Relaxed structures from a DFT study of these cases:
- a regular As-As bond with added 2 H near the interface of Al2O3 on As-terminated In0.5Ga0.5As(001)
- a regular As-As bond near the interface of Al2O3 on As-terminated In0.5Ga0.5As(001)

They can include metastable forms and reference structures, such as a clean host or a free molecule. Learned potentials proposed many of the starting structures, and made any amorphous part.

A periodic cell (Al58As56Ga24H6In24O81, charge +1, net moment 1 μB), relaxed in HSE06:
249
Lattice="11.849 0 0 0 11.7451 0 -0.5169 -0.4714 31.2563" pbc="T T T"
As 0.917 0.717 0.228
As 4.156 4.714 0.216
As 7.964 2.069 0.257
As 8.122 7.743 0.273
As 10.662 4.827 0.402
H 5.261 5.74 0.412
As 0.668 6.494 0.508
As 3.459 9.325 0.642
As 9.602 9.688 0.651
In 11.814 2.748 1.559
In 5.794 8.724 1.55
Ga 2.655 11.459 1.596
In 5.723 2.927 1.684
Ga 8.532 -0.003 1.753
Ga 2.63 5.716 1.904
Ga 9.011 5.925 1.856
In 11.696 8.605 1.883
As 4.114 1.293 3.005
As 10.099 1.381 3.105
As 7.391 4.401 3.102
As 4.2 7.19 3.175
As 7.255 10.166 3.205
As 1.421 4.11 3.29
As 1.4 10.125 3.296
As 10.148 7.274 3.505
Ga 8.7 2.823 4.568
In 5.662 11.658 4.632
Ga 2.856 2.716 4.663
In 5.727 5.71 4.675
Ga 2.816 8.634 4.665
In 11.597 11.611 4.656
In 11.729 5.638 4.766
Ga 8.661 8.741 4.754
As 1.426 1.286 6.112
As 7.328 1.353 6.069
As 4.185 4.197 6.147
As 10.038 4.221 6.15
As 7.298 7.212 6.146
As 4.136 10.149 6.136
As 1.461 7.178 6.157
As 10.054 10.171 6.188
Ga 8.678 -0.099 7.58
In 5.776 2.767 7.627
In 11.688 2.768 7.577
Ga 2.811 5.695 7.58
Ga 8.688 5.742 7.588
In 5.732 8.69 7.611
In 11.679 8.652 7.597
Ga 2.765 11.587 7.61
As 10.078 1.317 9.044
As 1.421 4.26 9.045
As 4.16 7.168 9.044
As 4.152 1.306 9.084
As 7.337 4.28 9.084
As 10.061 7.198 9.07
As 1.412 10.124 9.088
As 7.338 10.166 9.06
In 11.649 -0.147 10.533
Ga 2.791 2.812 10.511
Ga 8.734 2.797 10.486
In 11.649 5.698 10.511
Ga 2.8 8.622 10.497
Ga 8.697 8.696 10.526
In 5.753 -0.152 10.557
In 5.718 5.728 10.556
As 1.391 1.375 11.961
As 7.362 1.371 11.974
As 10.092 4.197 11.999
As 1.408 7.17 11.952
As 7.31 7.222 11.995
As 4.197 10.047 11.978
As 10.061 10.154 12.03
As 4.141 4.248 12.052
Ga 2.804 -0.147 13.268
Ga 8.675 5.688 13.353
In -0.156 8.643 13.415
Ga 8.705 -0.057 13.464
In -0.161 2.785 13.545
In 5.808 2.806 13.497
Ga 2.721 5.728 13.463
In 5.775 8.653 13.576
As 4.182 1.21 14.775
As 10.082 7.078 14.776
As 1.428 10.235 14.759
As 7.344 4.362 14.983
As 4.054 7.16 14.973
As 7.424 10.22 14.96
As 10.084 1.356 15.068
As 1.386 4.288 15.056
Ga 2.885 2.688 16.236
Ga 8.947 8.675 16.23
Ga 2.785 8.858 16.263
In 5.628 -0.225 16.427
In -0.234 11.422 16.418
Ga 8.689 2.915 16.463
In 5.586 5.658 16.494
In 11.532 5.746 16.486
H 6.029 8.752 17.013
As 6.99 7.68 17.455
As 0.74 7.944 17.475
As 1.651 1.05 17.656
As 4.589 3.543 17.728
H 8.433 0.339 17.772
As 7.316 1.367 17.794
As 10.677 9.448 17.886
As 4.117 10.018 18.005
H 3.037 11.131 18.069
As 9.984 4.501 18.255
H 1.106 7.703 18.924
Al 3.018 3.975 19.418
O 9.613 -0.227 19.754
O 1.414 4.678 19.761
O 6.88 5.91 19.849
Al -0.164 3.775 19.893
Al 6.933 7.856 19.903
O -0.012 1.985 20.009
Al 8.635 5.722 19.999
Al 1.567 1.098 20.104
O 6.922 9.64 20.109
Al 7.451 1.756 20.233
O 4.517 0.36 20.334
O 8.778 7.5 20.411
Al 10.388 1.07 20.525
O 9.121 2.351 20.546
O 2.77 2.47 20.5
Al 8.33 10.676 20.499
O 3.826 5.174 20.553
Al 5.631 10.838 20.649
O 6.067 2.788 20.737
Al 4.472 1.963 20.808
Al 5.471 5.771 20.888
O 7.128 0.164 20.966
Al 2.138 5.849 21.049
O 5.45 7.544 21.06
O 1.162 -0.136 21.237
O 2.642 7.529 21.407
O 11.146 3.895 21.614
O 8.735 4.974 21.623
O 0.397 6.403 21.601
Al 9.84 8.258 21.677
O -0.309 8.902 21.84
O 9.118 9.882 21.872
Al 9.331 3.343 22.041
Al 4.144 8.336 22.015
O 4.753 10.048 22.034
O 10.523 0.764 22.293
O 6.227 5.146 22.413
Al 1.089 7.87 22.383
Al 0.649 10.415 22.358
O 4.358 2.695 22.505
Al 6.156 3.345 22.482
O 1.992 4.797 22.524
O 7.782 2.573 22.657
Al 0.186 5.02 22.652
Al 2.728 3.287 22.918
Al 7.915 5.909 22.942
O 9.277 7.175 22.997
O 1.937 9.414 23.019
Al 9.726 10.845 23.229
Al 11.418 1.874 23.357
O 1.251 2.457 23.351
Al 4.795 10.991 23.601
O 5.887 0.774 23.737
O 10.101 3.022 23.692
O 4.109 7.731 23.716
O 11.408 10.731 23.811
O 8.471 0.035 24.015
Al 7.473 1.492 24.023
O 3.545 0.526 24.147
O 1.236 7.319 24.082
O 7.086 7.074 24.231
O 6.093 3.169 24.321
O -0.401 5.189 24.339
O 8.304 4.866 24.404
O 6.135 10.04 24.391
Al 4.646 1.938 24.484
O 9.049 9.453 24.515
Al 8.805 7.73 24.631
Al 2.58 8.585 24.562
O 3.241 3.316 24.683
Al 5.392 7.194 24.793
Al 9.956 4.312 24.925
O 3.769 9.974 24.856
O -0.028 1.385 25.016
Al 7.719 10.465 24.976
Al 6.671 4.631 25.129
Al 1.507 2.367 25.269
O 5.113 5.494 25.288
Al 0.807 6.134 25.331
Al -0.137 -0.302 25.402
Al 3.026 -0.302 25.694
O 7.893 1.67 25.814
Al 3.606 4.638 25.866
O 1.357 10.735 25.931
O 2.455 5.897 25.952
O 9.581 6.988 25.958
Al 5.329 9.85 26.009
O 2.469 1.292 26.313
O 4.951 1.968 26.29
O 0.973 3.656 26.283
O 5.331 8.094 26.323
O 2.229 8.432 26.315
O 10.319 0.043 26.488
O 9.854 3.458 26.462
Al 9.522 1.67 26.617
O 7.123 10.245 26.607
Al 6.562 2.329 26.792
O 6.812 4.092 26.771
O 0.291 6.728 26.918
O 4.422 11.105 26.89
Al 10.574 7.562 27.265
O 11.147 9.257 27.27
Al 1.139 9.55 27.344
O 3.517 3.854 27.483
Al 2.14 6.983 27.489
Al 3.503 2.033 27.571
Al 1.109 3.651 28.013
Al 10.638 10.83 28
Al 5.207 7.613 28.057
O 3.836 6.517 28.247
Al 9.694 3.703 28.327
Al 7.708 10.006 28.269
O 9.383 1.928 28.382
O 6.911 2.014 28.448
Al 6.759 4.848 28.368
O 6.591 6.582 28.438
O 8.43 8.453 28.369
O 0.481 11.127 28.372
O 1.868 2.126 28.645
O 11.355 4.097 28.702
O 1.681 5.293 28.717
O 1.785 8.449 28.657
O 9.06 11.109 28.728
Al 4.762 11.211 28.658
O 8.466 4.912 28.77
O 10.344 6.751 28.846
O 4.71 9.151 28.789
O 4.469 1.329 28.919
Al 3.619 4.892 29.002
O 6.559 11.157 29.019
Al 8.446 6.856 29.114
Al 8.005 0.792 29.224
O 5.435 4.091 29.235
O 2.99 11.035 29.199
Al 1.562 0.448 29.366
Al -0.089 5.726 29.365
Al 3.067 9.272 29.592
Al 5.681 2.35 29.72
H 9.5 9.428 30.478

A periodic cell (Al58As56Ga24H6In24O81), relaxed in HSE06:
249
Lattice="11.849 0 0 0 11.7451 0 -0.5169 -0.4714 31.2563" pbc="T T T"
As 0.937 0.752 0.238
As 7.943 2.082 0.223
As 4.165 4.738 0.21
As 8.128 7.759 0.279
As 10.687 4.879 0.406
H 5.269 5.772 0.374
As 0.697 6.539 0.496
As 3.478 9.366 0.65
As 9.609 9.71 0.646
In -0.017 2.791 1.559
In 5.812 8.752 1.554
Ga 2.68 11.503 1.602
Ga 8.538 0.03 1.743
In 5.74 2.973 1.677
Ga 2.653 5.756 1.9
Ga 9.031 5.967 1.869
In 11.718 8.649 1.878
As 4.14 1.339 3.015
As 10.109 1.42 3.099
As 7.411 4.439 3.109
As 4.219 7.228 3.184
As 7.271 10.204 3.21
As 1.44 4.155 3.293
As 1.419 10.169 3.302
As 10.175 7.32 3.512
In 5.687 -0.043 4.645
Ga 8.722 2.864 4.578
Ga 2.878 2.765 4.672
In 5.752 5.755 4.688
Ga 2.837 8.68 4.676
In 11.617 11.664 4.661
In 11.754 5.684 4.779
Ga 8.687 8.79 4.764
As 1.444 1.343 6.124
As 7.35 1.401 6.085
As 4.158 10.197 6.149
As 4.207 4.245 6.163
As 10.061 4.268 6.161
As 1.484 7.226 6.173
As 7.323 7.263 6.159
As 10.077 10.223 6.2
Ga 2.787 -0.102 7.624
Ga 8.704 -0.047 7.603
In 5.8 2.818 7.649
In 11.714 2.828 7.606
Ga 2.835 5.746 7.604
Ga 8.716 5.795 7.607
In 5.76 8.743 7.634
In 11.704 8.707 7.617
As 4.173 1.36 9.103
As 10.104 1.372 9.068
As 1.44 4.326 9.08
As 7.364 4.335 9.101
As 4.184 7.222 9.066
As 10.088 7.253 9.091
As 1.435 10.185 9.104
As 7.364 10.22 9.086
Ga 2.813 2.869 10.543
Ga 8.763 2.858 10.516
Ga 2.825 8.686 10.519
In -0.172 -0.088 10.568
In 5.774 -0.096 10.586
In -0.171 5.777 10.564
In 5.748 5.783 10.582
Ga 8.732 8.755 10.56
As 1.418 1.432 11.995
As 7.384 1.431 11.992
As 10.121 4.261 12.031
As 1.424 7.279 11.999
As 7.34 7.281 12.018
As 4.222 10.097 12.006
As 4.161 4.316 12.074
As 10.094 10.214 12.069
Ga 2.83 -0.099 13.306
Ga 8.706 5.759 13.394
Ga 8.734 0.014 13.497
In 5.827 2.865 13.521
Ga 2.739 5.812 13.485
In -0.111 8.758 13.519
In -0.128 2.855 13.595
In 5.807 8.705 13.614
As 4.217 1.253 14.793
As 10.128 7.138 14.824
As 1.47 10.367 14.882
As 7.359 4.417 14.998
As 4.089 7.218 15.015
As 7.455 10.274 14.986
As 10.116 1.4 15.088
As 1.456 4.362 15.061
Ga 2.909 2.698 16.262
Ga 9.003 8.759 16.269
Ga 2.817 8.903 16.326
In 5.649 -0.173 16.455
Ga 8.734 2.981 16.465
In 5.609 5.688 16.545
In 11.573 5.758 16.522
In -0.118 -0.1 16.591
H 6.067 8.796 17.043
As 7.034 7.722 17.462
As 0.768 7.987 17.501
H 8.464 0.379 17.745
As 7.349 1.41 17.765
As 1.311 1.775 17.826
As 4.609 3.556 17.768
As 10.745 9.541 17.921
As 4.134 10.111 18.07
As 9.989 4.476 18.242
H 3.07 11.193 18.154
H 1.146 7.761 18.949
Al 2.94 3.918 19.408
Al -0.116 3.612 19.788
O 1.384 4.679 19.776
O 6.849 5.886 19.835
O 9.525 11.437 19.775
Al 6.902 7.816 19.911
Al 8.61 5.694 19.971
O 6.854 9.587 20.133
Al 1.571 1.055 20.171
Al 7.421 1.716 20.202
O -0.055 1.858 20.268
O 4.41 0.372 20.358
O 8.753 7.467 20.412
O 9.094 2.271 20.542
Al 8.236 10.624 20.542
Al 10.319 0.959 20.574
O 3.797 5.124 20.561
Al 5.51 10.796 20.564
O 2.727 2.505 20.729
O 6.071 2.78 20.729
Al 4.475 1.973 20.827
O 7.024 0.132 20.914
Al 5.44 5.722 20.881
Al 2.111 5.818 21.052
O 5.417 7.495 21.067
O 1.211 -0.231 21.268
O 2.615 7.498 21.415
O 11.096 3.905 21.512
O 8.697 4.937 21.59
O 0.368 6.391 21.605
Al 9.808 8.223 21.682
O -0.348 8.871 21.87
O 9.055 9.831 21.901
Al 9.336 3.321 21.983
Al 4.115 8.297 22.014
O 4.697 10.017 22.008
O 10.471 0.616 22.331
O 6.218 5.116 22.413
Al 1.059 7.826 22.406
Al 0.628 10.365 22.388
O 4.409 2.656 22.539
Al 6.178 3.316 22.485
O 1.949 4.744 22.51
Al 0.145 4.968 22.589
O 7.789 2.532 22.653
Al 2.686 3.184 22.725
Al 7.905 5.863 22.922
O 9.239 7.137 22.999
O 1.907 9.36 23.049
Al 9.711 10.788 23.25
Al 11.408 1.781 23.314
O 1.229 2.375 23.287
O 10.118 2.964 23.622
Al 4.774 10.956 23.575
O 4.088 7.697 23.719
O 5.876 0.729 23.752
O 11.394 10.662 23.857
O 8.443 -0.02 24.026
Al 7.462 1.451 24.015
O 3.526 0.49 24.119
O 1.222 7.264 24.101
O 6.115 3.137 24.331
O 11.425 5.14 24.296
O 7.063 6.985 24.271
Al 4.618 1.925 24.433
O 8.318 4.814 24.371
O 6.102 9.977 24.369
O 9.014 9.396 24.537
O 3.192 3.274 24.612
Al 8.778 7.673 24.642
Al 2.559 8.535 24.569
Al 5.359 7.147 24.796
Al 9.959 4.236 24.866
O 3.741 9.943 24.851
O -0.037 1.362 24.997
Al 7.678 10.413 24.963
Al 6.673 4.633 25.1
Al 1.514 2.365 25.192
O 5.085 5.445 25.27
Al 0.806 6.031 25.315
Al -0.139 -0.317 25.411
Al 3.007 -0.318 25.671
O 7.885 1.64 25.804
Al 3.575 4.579 25.807
O 2.465 5.875 25.944
O 9.55 6.953 25.98
Al 5.287 9.816 25.99
O 1.347 10.722 25.961
O 0.967 3.666 26.219
O 2.443 1.282 26.273
O 4.919 1.965 26.258
O 5.302 8.059 26.32
O 2.215 8.412 26.325
O 9.854 3.414 26.423
O 10.315 0.018 26.491
Al 9.507 1.633 26.602
O 7.077 10.217 26.597
Al 6.54 2.329 26.737
O 6.819 4.09 26.746
O 0.289 6.669 26.899
O 4.4 11.091 26.873
Al 10.591 7.515 27.243
O 11.136 9.218 27.272
Al 1.127 9.528 27.353
Al 3.48 2.011 27.53
O 3.48 3.829 27.453
Al 2.131 6.956 27.47
Al 1.096 3.635 27.96
Al 10.609 10.79 27.993
Al 5.19 7.591 28.055
Al 9.678 3.689 28.274
Al 6.748 4.827 28.347
O 3.817 6.502 28.253
Al 7.664 9.998 28.26
O 9.357 1.918 28.364
O 6.879 1.999 28.401
O 6.575 6.56 28.443
O 8.378 8.452 28.399
O 0.442 11.093 28.396
O 1.831 2.103 28.603
Al 4.734 11.199 28.636
O 11.338 4.077 28.661
O 1.667 5.256 28.708
O 1.768 8.418 28.664
O 9.026 11.098 28.706
O 8.456 4.89 28.758
O 10.332 6.734 28.836
O 4.692 9.134 28.781
O 4.434 1.315 28.896
Al 3.596 4.867 28.971
O 6.527 11.157 29.01
Al 8.432 6.844 29.101
Al 7.978 0.79 29.188
O 5.411 4.07 29.201
O 2.961 11.014 29.175
Al 1.537 0.436 29.344
Al -0.107 5.694 29.357
Al 3.051 9.255 29.584
Al 5.659 2.33 29.676
H 9.5 9.444 30.47
